Relaxed structures: amorphous SiO2/HfO2 with an oxide layer of 75% Yb and 25% B

Each slab has the added oxide between SiO2 below and HfO2 above. Learned potentials melted, quenched and relaxed it. DFT then relaxed only its middle, for up to 12 steps.

A slab (B2Hf24O108Si24Yb6), relaxed in r2SCAN:
164
Lattice="10.5 0 0 0 10.5 0 0 0 29" pbc="T T F"
O 4.016 4.548 5.393
O 1.372 5.433 5.512
O 9.2 5.596 5.465
O 5.059 8.904 5.474
O 6.581 5.103 5.599
O 3.246 7.139 5.572
O 7.426 7.683 5.638
O 7.062 10.428 5.711
O 5.934 2.507 5.757
O 8.515 2.015 5.86
O 2.529 9.743 5.851
O 0.161 3.307 6.033
Si 2.9 5.617 5.98
Si 7.759 6.128 6.047
Si 5.436 4.038 6.064
Si 3.629 8.592 6.144
Si 6.535 8.962 6.14
O 0.315 0.647 6.163
Si 0.003 4.905 6.186
Si 7.073 1.446 6.29
Si 9.963 1.967 6.563
Si 1.467 10.311 6.936
O 2.956 5.472 7.606
O 5.168 4.098 7.679
O 7.894 6.068 7.658
O 0.84 8.974 7.654
O 10.377 5.223 7.785
O 3.792 8.636 7.78
O 6.391 8.9 7.779
O 7.075 1.338 7.909
O 2.117 0.875 8.009
O 5.305 6.587 8.139
O 9.82 1.981 8.183
Si 4.356 5.309 8.404
O 4.625 1.343 8.488
Si 5.158 8.145 8.521
Si 9.157 5.873 8.638
O 9.54 7.401 8.972
Si 0.09 8.628 9.079
Si 3.159 1.218 9.174
Si 6.128 1.556 9.174
O 9.928 9.967 9.606
O 2.776 2.581 9.927
O 4.053 4.906 9.947
O 8.606 5.033 9.876
O 7.127 2.68 9.979
Yb 9.353 1.337 10.102
O 5.029 8.512 10.051
O 3.366 0.081 10.342
O 6.035 0.43 10.347
O 0.988 8.033 10.355
Si 3.052 3.917 10.806
Si 7.977 3.868 10.798
Si 4.791 9.946 10.755
O 1.649 4.539 11.202
O 9.267 3.227 11.525
O 6.906 4.572 11.767
Si 0.364 8.169 11.838
O 8.625 0.361 11.903
O 6.318 7.203 11.917
O 9.233 8.486 12.088
O 3.835 3.512 12.218
O 4.941 9.55 12.312
B 8.456 9.644 12.308
O 1.043 9.508 12.462
Si 6.523 5.797 12.704
Yb 0.438 4.612 12.822
O 0.317 6.787 12.75
Si 5.989 8.461 12.885
O 7.41 9.222 13.222
O 5.034 5.521 13.358
Si 3.892 4.34 13.618
Si 0.802 10.381 13.818
O 0.431 1.448 13.858
O 2.393 4.869 13.989
O 7.53 6.033 13.961
Yb 9.244 7.643 14.347
O 5.556 8.031 14.367
O 10.01 9.727 14.622
O 2.199 10.026 14.58
O 4.596 3.795 14.993
O 10.273 4.724 15.055
O 7.213 0.647 15.218
Yb 9.173 1.297 15.209
O 8.309 3.338 15.537
Yb 5.839 5.821 15.555
Hf 6.399 9.488 15.574
O 0.395 7.377 15.705
O 3.592 1.428 15.791
B 9.267 4.278 15.861
O 7.916 8.182 15.938
Si 3.039 10.438 15.867
Yb 1.879 5.771 15.951
O 3.893 6.444 16.113
O 4.281 9.435 16.175
Hf 4.361 2.9 16.835
O 1.999 10.151 17.149
O 2.607 4.061 17.182
O 9.101 4.691 17.211
O 9.349 1.831 17.336
O 5.975 4.341 17.265
Hf 0.548 8.495 17.319
O 6.093 6.995 17.354
O 5.926 1.806 17.625
Hf 4.094 7.801 17.604
O 6.357 9.554 17.571
O 9.39 9.721 17.597
Hf 7.668 2.947 17.721
O 2.148 7.403 17.713
Hf 7.878 8.185 18.038
O 9.799 7.235 18.256
O 3.421 1.876 18.482
Hf 9.632 0.646 19.006
Hf 2.306 3.505 19.041
Hf 5.829 5.592 19.041
Hf 2.381 0.275 19.106
Hf 6.12 0.337 19.068
Hf 9.344 5.489 19.086
O 0.943 1.738 19.212
O 7.789 1.533 19.259
O 7.614 6.645 19.316
O 4.442 6.911 19.287
O 7.727 4.154 19.42
O 4.21 9.792 19.356
O 4.207 4.164 19.531
O 0.568 4.432 19.494
O 0.716 9.603 19.454
O 7.68 9.512 19.602
O 2.44 0.242 21.181
O 5.942 0.241 21.179
O 9.439 0.242 21.184
O 2.441 5.49 21.17
O 5.943 5.491 21.169
O 9.441 5.49 21.168
O 2.441 2.961 21.369
O 5.938 2.962 21.37
O 9.439 2.963 21.37
O 2.441 8.216 21.374
O 5.939 8.215 21.373
O 9.441 8.215 21.374
Hf 0.691 4.076 21.651
Hf 4.19 4.075 21.653
Hf 7.689 4.077 21.651
Hf 0.691 9.33 21.666
Hf 4.191 9.328 21.664
Hf 7.69 9.329 21.665
Hf 2.44 1.493 22.764
Hf 5.94 1.49 22.763
Hf 9.439 1.494 22.765
Hf 2.44 6.737 22.756
Hf 5.939 6.738 22.756
Hf 9.44 6.737 22.756
O 0.691 0.196 23.141
O 4.194 0.194 23.138
O 7.688 0.195 23.14
O 0.69 5.442 23.126
O 4.191 5.441 23.126
O 7.693 5.443 23.126
O 0.69 2.638 23.18
O 4.188 2.636 23.184
O 7.688 2.638 23.182
O 0.69 7.882 23.185
O 4.189 7.882 23.186
O 7.688 7.883 23.184

A slab (B2Hf24O108Si24Yb6), relaxed in r2SCAN:
164
Lattice="10.5 0 0 0 10.5 0 0 0 29" pbc="T T F"
O 6.726 3.791 5.196
O 4.233 2.712 5.266
O 1.91 1.123 5.656
O 9.252 4.657 5.692
Si 5.255 3.833 5.881
O 4.84 5.424 5.86
O 0.233 6.815 6.01
O 0.331 9.541 6.031
Si 3.357 1.663 6.183
Si 7.985 3.82 6.224
O 4.16 0.255 6.41
O 8.288 2.269 6.543
O 8.543 8.26 6.485
Si 10.364 5.351 6.648
Si 10.164 8.204 6.644
Si 1.011 0.326 6.757
O 1.026 4.237 6.791
O 6.202 9.382 6.884
O 4.175 7.852 7.016
Si 4.406 6.244 7.226
Si 4.647 9.438 7.263
O 10.489 1.35 7.463
O 2.946 2.609 7.463
O 5.408 3.419 7.478
Si 7.622 9.087 7.538
O 7.623 4.59 7.614
O 3.037 5.492 7.617
Si 8.918 1.454 7.781
Si 2.288 4.052 7.792
O 8.337 10.475 7.875
O 1.908 10.267 7.981
O 9.9 5.67 8.18
O 10.433 8.205 8.259
O 5.475 5.844 8.434
Si 6.268 4.406 8.467
O 4.267 9.809 8.805
O 7.386 8.302 8.923
O 8.599 2.178 9.178
Si 10.288 6.881 9.186
Si 2.802 10.306 9.329
O 2 3.789 9.387
O 2.809 1.289 9.949
O 6.62 3.813 9.914
O 1.185 6.477 9.866
Si 7.927 2.965 10.4
O 9.2 7.215 10.363
Si 7.961 8.27 10.432
Si 2.159 2.632 10.538
O 2.315 9.321 10.509
O 8.406 9.754 10.96
O 8.992 3.958 11.101
O 0.662 2.43 11.155
O 3.303 5.507 11.207
Si 1.755 6.036 11.306
O 6.724 7.804 11.398
O 7.525 1.841 11.454
O 3.094 3.058 11.8
O 6.012 10.32 11.783
Si 7.588 0.305 11.932
Si 10.344 3.604 11.931
O 0.769 4.939 12.011
Si 2.552 8.785 12.018
O 4.174 8.318 12.134
O 1.772 7.371 12.211
Si 5.74 8.807 12.232
Si 3.773 4.42 12.361
O 5.343 4.017 12.618
O 2.157 9.698 13.243
O 8.099 0.287 13.435
O 9.882 3.05 13.393
O 3.349 5.166 13.727
B 6.043 4.378 13.752
O 5.989 8.632 13.814
O 6.119 5.68 14.168
Yb 4.437 7.072 14.18
O 6.718 3.471 14.549
Yb 7.874 1.704 14.923
Si 10.472 2.99 14.942
O 1.473 3.416 15.045
O 2.686 7.326 15.246
Yb 1.594 9.045 15.164
O 6.144 0.633 15.424
O 10.018 1.483 15.485
O 0.008 7.753 15.469
O 9.454 4.058 15.721
Yb 2.334 5.228 15.727
Yb 7.614 5.431 15.744
Hf 6.574 9.153 15.749
O 7.821 7.552 15.763
O 3.063 0.237 15.89
Yb 4.543 1.905 15.965
O 5.087 7.813 16.068
O 3.998 3.911 16.163
O 8.404 9.883 16.753
Hf 9.39 7.958 16.971
B 3.1 0.219 17.239
O 8.422 2.394 17.436
O 1.007 5.372 17.467
O 6.327 5.608 17.494
O 8.903 5.934 17.523
O 0.405 9.492 17.497
Hf 9.767 0.795 17.574
O 5.747 2.579 17.596
O 0.545 2.41 17.722
O 3.594 6.044 17.684
O 5.936 9.383 17.704
O 3.208 1.401 17.928
Hf 9.859 4.132 17.88
O 3.134 9.505 17.895
Hf 4.773 4.346 17.965
Hf 4.528 7.871 18.028
O 8.311 7.897 18.941
Hf 7.121 2.384 19.084
Hf 2.029 5.834 19.126
Hf 7.459 6.005 19.137
O 8.554 0.605 19.194
Hf 1.89 2.419 19.18
O 3.147 4.009 19.162
Hf 1.569 9.112 19.195
Hf 7.23 9.591 19.192
O 8.411 4.163 19.295
O 3.005 7.656 19.417
O 0.894 0.578 19.581
O 0.631 4.104 19.639
O 0.537 7.459 19.557
O 5.828 7.481 19.564
O 6.002 0.696 19.691
O 5.925 4.129 19.663
O 1.815 2.353 21.257
O 7.065 2.356 21.256
O 1.813 5.843 21.258
O 7.064 5.846 21.258
O 1.811 9.344 21.254
O 7.061 9.349 21.253
O 9.784 9.347 21.445
O 4.538 2.346 21.457
O 9.786 2.347 21.451
O 4.535 5.844 21.457
O 9.785 5.846 21.454
O 4.533 9.342 21.451
Hf 0.399 0.597 21.736
Hf 5.647 0.594 21.738
Hf 0.402 4.096 21.741
Hf 5.652 4.096 21.744
Hf 0.398 7.596 21.737
Hf 5.647 7.593 21.74
Hf 3.063 2.343 22.844
Hf 8.313 2.345 22.84
Hf 3.062 5.841 22.846
Hf 8.313 5.846 22.843
Hf 3.06 9.34 22.841
Hf 8.312 9.346 22.836
O 1.765 0.597 23.21
O 7.016 0.599 23.21
O 1.768 4.096 23.218
O 7.019 4.099 23.22
O 1.764 7.593 23.213
O 7.017 7.6 23.211
O 4.205 0.588 23.264
O 9.457 0.594 23.261
O 4.211 4.091 23.27
O 9.461 4.094 23.264
O 4.206 7.593 23.268
O 9.457 7.599 23.262

A slab (B2Hf24O108Si24Yb6), relaxed in r2SCAN:
164
Lattice="10.5 0 0 0 10.5 0 0 0 30" pbc="T T F"
O 2.177 1.953 5.423
O 4.917 3.121 5.685
O 10.025 1.533 5.841
O 7.594 2.522 5.937
O 1.139 9.95 5.942
O 7.888 10.375 6.069
Si 1.027 1.058 6.201
Si 3.613 2.255 6.195
O 4.228 0.771 6.369
Si 8.544 1.323 6.485
Si 6.32 3.353 6.521
O 6.665 4.953 6.529
O 7.317 7.693 6.467
O 0.892 7.412 6.681
O 9.104 5.886 6.802
O 3.289 8.769 6.82
O 0.946 4.78 7.023
Si 1.653 8.799 6.99
Si 7.544 6.204 7.109
Si 7.343 9.203 7.07
Si 0.102 6.146 7.331
Si 4.272 9.977 7.339
O 3.107 3.1 7.496
O 5.803 9.532 7.461
O 1.308 1.248 7.806
O 6.145 2.661 8
Si 2.081 4.221 8.031
O 8.712 1.345 8.13
O 8.376 9.32 8.35
O 3.034 5.487 8.386
O 1.35 9.315 8.531
O 3.615 0.023 8.724
O 7.179 6.339 8.688
Si 2.012 0.276 8.918
O 10.498 6.438 8.911
Si 8.544 0.18 9.254
Si 5.642 3.069 9.553
O 1.74 3.644 9.555
O 5.032 4.572 9.709
Si 3.924 5.748 9.725
O 4.848 7.061 9.742
O 4.261 2.279 9.992
Si 6.468 6.916 10.012
O 7.151 0.327 10.124
O 1.911 1.069 10.299
O 9.729 0.167 10.356
Si 2.696 2.495 10.42
O 6.922 2.944 10.559
Yb 0.433 5.432 10.627
O 6.828 8.364 10.579
O 9.418 4.051 10.815
O 2.833 5.888 10.981
O 6.967 5.865 11.099
Si 6.789 9.769 11.343
Si 8.218 3.285 11.531
Si 9.354 0.329 11.944
O 2.531 2.969 11.909
O 1.05 7.088 11.976
B 2.381 6.719 12.083
O 5.453 10.027 12.193
O 8.875 1.895 12.259
O 8.099 9.874 12.314
Si 7.035 5.63 12.694
O 7.707 4.129 12.829
O 0.065 0.059 12.966
O 3.037 7.088 13.189
O 2.941 10.205 13.218
O 5.596 5.631 13.314
O 7.982 6.821 13.266
Si 4.55 10.323 13.545
Yb 1.357 8.769 13.604
Hf 2.649 2.189 13.716
O 4.612 1.463 13.82
O 0.912 3.368 14.009
Yb 10.024 1.764 14.46
O 3.664 3.686 14.473
Yb 4.173 5.764 14.714
O 9.899 5.924 14.687
Si 8.677 7.018 14.722
O 5.018 9.54 14.849
O 9.45 8.422 14.929
O 1.586 1.195 15.165
O 7.021 1.699 15.221
Hf 5.265 2.765 15.42
Hf 0.496 4.639 15.498
O 1.386 8.261 15.692
O 2.17 5.759 15.799
O 9.295 0.36 15.927
O 9.484 3.252 15.886
O 7.628 6.727 15.906
O 5.591 4.593 16.137
O 3.971 7.468 16.1
Si 7.722 0.724 16.292
Si 2.394 7.247 16.499
O 7.071 9.794 16.565
O 4.06 2.072 16.706
Hf 5.235 9.013 16.833
Hf 9.995 9.07 16.834
Hf 2.32 1.075 17.088
O 0.192 4.98 17.526
Yb 6.748 5.744 17.467
O 1.018 10.059 17.489
O 3.773 10.125 17.532
O 7.836 1.611 17.681
O 0.692 2.199 17.729
Hf 9.454 3.022 17.902
B 9.659 5.745 17.99
O 9.571 7.137 18.056
O 2.151 7.317 18.066
O 5.725 7.421 18.115
O 8.566 4.906 18.288
O 9.164 9.75 18.616
O 5.924 9.801 18.897
O 2.487 1.221 19.194
Hf 7.533 0.432 19.525
Yb 0.443 0.451 19.474
Hf 4.243 0.339 19.557
O 9.254 1.956 19.683
O 5.82 1.687 19.78
Hf 2.311 7.574 20.03
Hf 5.897 7.919 20.09
Hf 9.393 7.897 20.089
O 7.418 6.468 20.232
O 0.637 8.932 20.216
O 3.869 8.978 20.226
O 0.469 6.377 20.33
O 3.979 6.368 20.331
O 7.649 9.031 20.485
O 0.529 3.719 21.186
O 4.005 3.671 21.213
O 7.515 3.7 21.22
O 7.623 1.141 21.447
O 3.913 1.167 21.438
O 0.587 1.25 21.473
Hf 5.759 2.731 21.621
Hf 9.278 2.749 21.68
Hf 2.256 2.768 21.735
O 2.244 7.165 22.032
O 5.746 7.164 22.026
O 9.258 7.161 22.031
Hf 0.515 5.628 22.23
Hf 4.015 5.631 22.229
Hf 7.52 5.628 22.229
O 2.264 4.642 22.727
O 5.765 4.645 22.726
O 9.264 4.638 22.736
O 2.249 9.736 22.709
O 5.754 9.737 22.697
O 9.249 9.731 22.711
Hf 3.996 0.337 23.246
Hf 0.494 0.334 23.256
Hf 7.497 0.336 23.257
O 2.254 1.672 23.411
O 5.753 1.672 23.413
O 9.255 1.668 23.429
Hf 2.251 8.067 23.837
Hf 5.752 8.072 23.832
Hf 9.255 8.064 23.839
O 0.505 6.813 23.976
O 4.005 6.817 23.97
O 7.505 6.819 23.967
O 4.007 9.258 24.549
O 0.501 9.254 24.557
O 7.494 9.257 24.557

A slab (B2Hf24O108Si24Yb6), relaxed in r2SCAN:
164
Lattice="10.5 0 0 0 10.5 0 0 0 29" pbc="T T F"
O 4.544 0.043 5.338
O 7.251 0.693 5.255
O 0.292 7.362 5.286
O 1.915 9.595 5.41
O 9.718 9.804 5.371
O 3.735 7.748 5.48
O 5.562 2.706 5.728
O 0.119 4.393 5.703
Si 5.759 1.071 5.892
Si 0.486 8.895 5.855
Si 3.477 9.357 5.861
Si 8.717 0.44 5.987
O 9.642 1.796 5.985
O 4.323 5.068 5.985
Si 0.344 5.976 6.182
Si 3.5 6.407 6.442
Si 5.507 4.121 6.6
Si 10.071 3.192 6.697
O 6.832 5.11 6.732
O 1.92 6.02 6.66
O 9.479 6.137 7.112
O 5.866 0.78 7.488
O 8.721 3.647 7.462
O 0.529 8.757 7.489
O 3.595 9.379 7.489
O 8.28 10.356 7.458
Si 8.234 5.179 7.599
O 0.654 3.058 7.914
O 4.152 6.838 7.869
O 6.113 8.684 7.875
O 5.189 3.599 8.108
Si 6.819 10.139 8.141
Si 4.563 8.34 8.293
O 0.574 0.648 8.485
Si 0.458 9.596 8.861
O 7.674 5.569 9.063
Si 0.337 2.057 9.222
Si 5.247 3.068 9.603
O 7.167 0.1 9.669
O 1.728 9.012 9.744
O 9.655 9.271 9.749
O 9.32 1.967 9.829
O 4.365 8.956 9.76
O 4.092 1.97 9.923
O 6.764 2.625 9.856
Si 7.805 1.478 10.354
O 1.476 2.23 10.386
Si 7.397 6.197 10.511
O 6.015 7.111 10.647
O 4.909 4.266 10.669
Si 3.032 9.168 10.672
O 8.712 7.031 10.826
Si 2.904 1.72 11.006
Si 9.409 8.465 11.126
O 2.929 0.13 11.35
O 7.179 5.068 11.679
O 3.51 8.028 11.778
O 7.731 1.419 11.946
Si 5.012 7.407 11.93
Si 5.646 4.663 12.045
O 0.203 8.179 11.981
O 8.253 9.275 11.978
O 3.22 2.473 12.418
O 4.857 5.955 12.674
O 5.89 8.299 13.011
O 5.597 3.491 13.172
Si 7.484 8.76 13.276
Si 4.242 2.558 13.674
Yb 10.44 7.289 13.835
Yb 7.176 1.612 13.892
O 8.204 7.517 13.995
O 5.042 1.277 14.156
O 8.475 3.412 14.268
O 0.702 2.908 14.382
O 1.911 6.455 14.412
O 7.21 9.82 14.498
O 3.651 3.51 14.884
O 0.135 9 14.925
Si 9.767 2.586 14.993
B 3.042 6.883 15.032
O 3.571 8.156 15.02
O 9.117 1.108 15.059
O 9.983 5.706 15.221
Yb 5.83 7.917 15.406
Yb 1.342 4.568 15.515
O 6.398 5.751 15.683
Hf 8.358 4.801 15.765
O 3.639 5.982 15.937
Yb 1.863 9.488 15.931
Yb 8.989 9.7 16.038
Hf 5.046 4.248 16.168
O 6.696 3.009 16.344
O 9.765 3.433 16.424
O 2.48 0.871 16.525
O 7.532 8.061 16.839
O 1.795 7.945 17.469
O 0.306 9.971 17.483
O 1.873 4.967 17.637
O 4.929 7.897 17.591
O 7.921 0.209 17.695
O 4.534 2.893 17.674
O 8.094 5.333 17.758
O 5.011 5.375 17.944
O 4.888 0.343 17.959
Hf 6.492 1.586 17.973
Hf 3.204 6.682 18.046
Hf 6.657 6.787 18.135
Hf 3.076 1.495 18.201
O 0.956 2.215 18.754
O 9.106 2.489 18.98
B 10.212 1.711 19.098
Hf 1.071 9.14 19.093
O 6.548 3.045 19.346
Hf 1.434 4.172 19.396
Hf 8.323 4.255 19.433
Hf 4.788 9.345 19.355
Hf 8.253 9.593 19.393
Hf 4.802 4.076 19.478
O 3.19 8.139 19.509
O 6.672 8.306 19.482
O 9.833 8.355 19.485
O 2.973 0.136 19.696
O 3.12 2.998 19.719
O 10.082 0.486 19.79
O 10.135 5.088 19.823
O 3.086 5.524 19.82
O 6.585 0.362 19.883
O 6.632 5.563 19.897
O 1.325 4.368 21.499
O 4.825 4.366 21.497
O 8.322 4.368 21.5
O 1.327 9.618 21.496
O 4.823 9.615 21.497
O 8.322 9.618 21.494
O 1.325 1.645 21.692
O 4.824 1.641 21.692
O 8.323 1.644 21.691
O 1.323 6.893 21.69
O 4.824 6.89 21.691
O 8.323 6.892 21.691
Hf 3.073 0.527 21.983
Hf 6.573 0.527 21.982
Hf 10.074 0.53 21.979
Hf 3.073 5.777 21.98
Hf 6.573 5.777 21.983
Hf 10.073 5.778 21.983
Hf 1.325 3.113 23.083
Hf 4.825 3.112 23.081
Hf 8.324 3.113 23.082
Hf 1.325 8.363 23.079
Hf 4.824 8.361 23.081
Hf 8.324 8.363 23.078
O 10.073 9.656 23.448
O 3.074 1.963 23.509
O 6.575 1.963 23.508
O 10.074 1.965 23.507
O 3.075 4.404 23.453
O 6.572 4.404 23.455
O 10.074 4.406 23.455
O 3.073 7.213 23.505
O 6.574 7.213 23.507
O 10.074 7.216 23.506
O 3.073 9.654 23.454
O 6.574 9.654 23.453

A slab (B2Hf24O108Si24Yb6), relaxed in r2SCAN:
164
Lattice="10.5 0 0 0 10.5 0 0 0 29" pbc="T T F"
O 6.674 5.241 5.283
O 9.338 4.465 5.423
O 5.724 2.921 5.527
O 8.583 6.984 5.512
O 5.652 0.36 5.656
O 3.814 4.537 5.738
O 0.932 2.723 5.799
O 0.122 8.522 5.754
O 7.84 9.416 5.75
Si 8.158 5.497 5.912
O 5.369 8.294 5.903
O 1.144 0.239 5.997
Si 5.435 4.437 5.981
O 3.397 1.702 6.09
O 3.029 6.829 6.119
Si 9.041 8.372 6.168
Si 5.002 1.686 6.273
Si 6.322 9.556 6.316
Si 0.051 3.935 6.377
Si 1.845 1.586 6.5
O 1.177 5.092 6.599
O 2.973 9.179 6.644
Si 1.333 9.261 6.601
Si 2.759 5.348 6.7
Si 4.019 7.942 6.734
O 5.596 4.886 7.544
O 8.157 5.403 7.54
O 5.412 1.902 7.818
O 9.838 3.473 7.772
O 8.956 8.503 7.79
O 6.14 9.698 7.934
O 1.737 1.59 8.119
O 4.577 7.365 8.171
O 0.969 8.95 8.158
O 3.217 5.222 8.283
Si 8.679 4.283 8.59
Si 4.744 5.787 8.597
Si 9.995 9.21 8.803
O 9.903 0.354 8.852
O 7.448 3.324 9.048
Si 6.281 2.218 9.169
Si 0.795 1.129 9.372
Si 5.888 9.995 9.475
O 6.859 0.775 9.647
O 9.3 4.891 9.965
O 5.432 5.689 10.014
O 4.386 10.294 10.026
O 0.032 2.243 10.278
O 6.505 8.755 10.297
O 9.727 8.78 10.332
O 1.805 0.311 10.36
O 5.473 2.681 10.51
Si 3.156 10.206 11.118
Si 9.508 2.102 11.54
O 7.908 2.218 11.512
Si 9.65 5.013 11.558
Si 5.534 5.58 11.612
O 2.837 8.739 11.709
O 0.548 5.912 11.772
Si 9.512 9.379 11.82
Si 6.421 2.803 11.867
Si 6.558 8.562 11.879
O 9.736 0.489 12.046
O 6.512 4.407 12.107
O 6.239 6.984 12.182
O 9.896 3.535 12.264
O 4.111 5.456 12.304
O 8.564 5.92 12.308
O 8.116 8.751 12.393
O 3.321 0.519 12.588
O 0.121 8.566 12.721
O 5.687 9.497 12.793
Si 0.502 6.933 13.007
O 5.874 2.09 13.162
Yb 2.074 9.521 13.616
Yb 3.833 6.629 13.892
O 1.828 7.287 13.878
Yb 5.075 0.482 14.044
Hf 7.899 6.748 14.044
O 10.024 6.448 14.212
O 5.846 7.025 14.669
O 3.774 9.116 14.981
O 8.438 8.257 15.235
O 7.813 5.374 15.481
O 1.056 9.601 15.491
O 3.386 5.537 15.665
Yb 0.044 7.827 15.737
O 6.315 10.089 15.827
O 7.657 2.953 15.894
O 3.369 3.055 15.917
Hf 5.417 8.379 15.984
B 7.39 4.243 16.095
B 3.686 4.315 16.205
Yb 8.034 9.525 17.181
Yb 2.434 9.695 17.157
O 1.503 7.586 17.332
O 1.358 1.089 17.419
O 6.845 4.529 17.418
O 6.736 7.65 17.447
O 4.239 4.509 17.538
O 4.137 7.901 17.545
O 3.968 0.805 17.593
O 9.072 0.885 17.608
O 9.391 7.744 17.602
O 1.726 4.387 17.703
O 9.344 4.413 17.757
Hf 2.692 2.474 17.853
Hf 8.217 2.65 17.858
Hf 2.763 6.135 17.963
Hf 8.092 6.131 18.031
O 6.505 9.774 18.743
O 6.509 2.433 18.887
O 1.326 9.601 19.023
Hf 5.207 0.738 19.137
Hf 0.117 0.795 19.073
Hf 5.477 4.319 19.104
Hf 0.305 4.345 19.183
Hf 0.22 7.927 19.177
Hf 5.446 7.93 19.15
O 1.3 2.56 19.412
O 6.615 6.054 19.404
O 1.367 6.169 19.438
O 4.057 2.662 19.529
O 4.096 6.121 19.541
O 9.315 2.61 19.597
O 9.323 6.158 19.63
O 9.377 9.564 19.599
O 4.171 9.525 19.675
O 0.001 0.846 21.24
O 5.249 0.838 21.235
O 5.243 4.341 21.231
O 10.494 4.355 21.237
O 5.251 7.836 21.238
O 0.002 7.86 21.247
O 2.72 0.844 21.432
O 7.97 0.845 21.436
O 2.714 4.344 21.423
O 7.966 4.35 21.43
O 2.72 7.847 21.435
O 7.972 7.849 21.442
Hf 3.83 2.595 21.712
Hf 9.08 2.599 21.717
Hf 3.834 6.093 21.714
Hf 9.084 6.099 21.726
Hf 3.835 9.595 21.719
Hf 9.088 9.599 21.731
Hf 1.247 0.848 22.825
Hf 6.496 0.842 22.823
Hf 1.246 4.348 22.82
Hf 6.492 4.343 22.819
Hf 1.252 7.849 22.83
Hf 6.497 7.842 22.827
O 2.39 2.598 23.242
O 5.195 2.594 23.189
O 7.637 2.596 23.242
O 10.446 2.607 23.191
O 2.396 6.094 23.241
O 5.199 6.087 23.192
O 10.453 6.103 23.2
O 2.395 9.599 23.247
O 5.2 9.591 23.197
O 10.452 9.607 23.211
O 7.642 6.092 23.251
O 7.642 9.596 23.253

A slab (B2Hf24O108Si24Yb6), relaxed in r2SCAN:
164
Lattice="10.5 0 0 0 10.5 0 0 0 29" pbc="T T F"
O 9.456 5.36 5.27
O 6.75 5.894 5.291
O 4.896 7.964 5.266
O 4.37 0.25 5.566
O 0.571 7.324 5.566
O 1.628 4.806 5.652
O 4.18 5.397 5.724
O 2.514 9.02 5.667
Si 5.356 6.507 5.885
O 6.089 2.103 6.033
O 3.513 2.834 6.011
Si 0.357 5.767 6.005
Si 4.083 9.208 5.99
O 0.042 10.028 6.02
Si 8.049 5.33 6.097
Si 1.043 8.726 6.227
Si 3.06 4.377 6.325
Si 4.574 1.642 6.384
O 7.927 3.803 6.605
O 8.487 1.21 6.802
Si 7.349 2.369 7.013
Si 9.803 0.37 7.224
O 8.207 6.273 7.417
O 5.62 6.753 7.467
O 0.142 5.611 7.626
O 4.476 9.098 7.571
O 1.114 8.47 7.819
O 0.369 1.413 7.929
O 2.906 4.525 7.948
O 4.504 1.344 7.989
Si 4.758 7.742 8.405
O 9.441 9.755 8.353
O 6.78 2.412 8.55
Si 9.351 6.058 8.531
O 3.315 7.041 8.571
Si 0.017 8.71 8.977
Si 5.394 1.843 9.216
Si 2.86 5.599 9.174
O 1.016 3.416 9.298
O 9.613 7.427 9.322
Si 0.824 1.829 9.457
O 9.357 4.952 9.716
O 5.63 7.927 9.768
O 2.26 1.186 9.871
O 1.434 5.79 9.946
O 4.407 2.892 9.994
Si 0.391 4.576 10.208
O 5.022 0.657 10.328
O 0.633 9.289 10.334
O 3.873 5.28 10.405
Si 3.628 1.569 10.703
O 10.185 1.725 10.659
Si 5.927 7.655 11.332
O 0.322 4.054 11.732
O 5.944 6.021 11.683
O 7.397 8.116 11.84
Si 4.531 5.126 11.85
Si 0.661 8.884 11.895
Si 9.888 2.696 11.987
O 1.867 7.791 12
O 4.599 8.194 12.123
O 3.29 1.739 12.219
O 8.407 3.248 12.231
O 9.732 8.279 12.368
B 8.526 7.637 12.528
O 5.102 3.854 12.643
Si 3.241 7.549 12.777
O 1.114 10.138 12.778
O 3.546 5.93 12.916
Yb 7.169 4.695 13.138
O 0.026 1.957 13.296
O 8.456 6.551 13.377
Si 0.887 0.759 13.951
Yb 4.005 2.401 14.032
O 3.105 8.017 14.308
O 4.999 0.575 14.591
O 2.323 1.177 14.613
O 7.82 1.563 14.592
O 5.749 5.51 14.885
O 8.226 4.24 14.988
O 0.196 10.437 15.149
Yb 9.554 6.092 15.325
Yb 3.436 9.86 15.348
O 1.03 5.352 15.377
Si 8.579 2.678 15.474
Yb 3.925 6.298 15.556
Hf 6.394 1.001 15.943
O 10.104 2.731 15.968
O 5.081 2.841 15.962
O 2.943 4.192 16.25
O 9.938 7.882 16.206
B 1.629 4.663 16.359
O 4.576 8.31 16.383
O 7.006 9.666 16.435
Yb 6.53 4.481 16.573
O 7.618 2.564 16.823
Hf 0.126 9.519 16.859
O 8.074 6.132 17.187
O 2.209 9.552 17.178
Hf 6.841 8.014 17.444
O 4.806 0.846 17.483
O 2.421 6.699 17.507
O 9.47 0.653 17.58
O 0.969 4.464 17.62
O 5.289 6.241 17.57
Hf 3.848 2.761 17.719
O 1.847 1.866 17.873
Hf 10.361 2.582 17.934
Hf 3.629 8.174 18.139
O 5.601 3.656 18.424
O 8.29 8.61 18.672
O 9.194 3.947 18.834
O 5.575 8.762 18.781
O 0.338 9.518 19.009
O 3.288 4.255 19.096
Hf 1.853 5.649 19.102
Hf 8.8 5.794 19.132
Hf 5.225 0.163 19.34
Hf 1.851 0.333 19.26
Hf 5.114 5.309 19.349
Hf 8.909 10.367 19.333
O 3.375 9.564 19.552
O 7.101 0.87 19.66
O 3.686 1.56 19.736
O 6.956 6.3 19.746
O 0.081 6.506 19.709
O 0.031 1.481 19.79
O 3.568 6.745 19.77
O 1.803 0.208 21.408
O 5.313 0.208 21.409
O 8.804 0.206 21.412
O 1.803 5.458 21.408
O 5.31 5.459 21.41
O 8.804 5.455 21.412
O 1.803 2.731 21.601
O 5.305 2.733 21.602
O 8.802 2.731 21.608
O 1.805 7.982 21.6
O 5.307 7.983 21.604
O 8.806 7.981 21.606
Hf 0.053 1.616 21.894
Hf 3.555 1.619 21.892
Hf 7.054 1.615 21.897
Hf 0.054 6.867 21.893
Hf 3.556 6.869 21.892
Hf 7.056 6.866 21.895
Hf 1.804 4.202 22.99
Hf 5.305 4.202 22.992
Hf 8.804 4.202 22.995
Hf 1.807 9.452 22.99
Hf 5.308 9.452 22.992
Hf 8.807 9.451 22.995
O 0.055 0.244 23.367
O 3.556 0.245 23.36
O 7.055 0.242 23.37
O 0.055 3.054 23.419
O 3.553 3.054 23.416
O 7.052 3.052 23.422
O 0.053 5.494 23.366
O 3.554 5.495 23.361
O 7.054 5.492 23.369
O 0.058 8.304 23.418
O 3.556 8.305 23.417
O 7.056 8.301 23.421
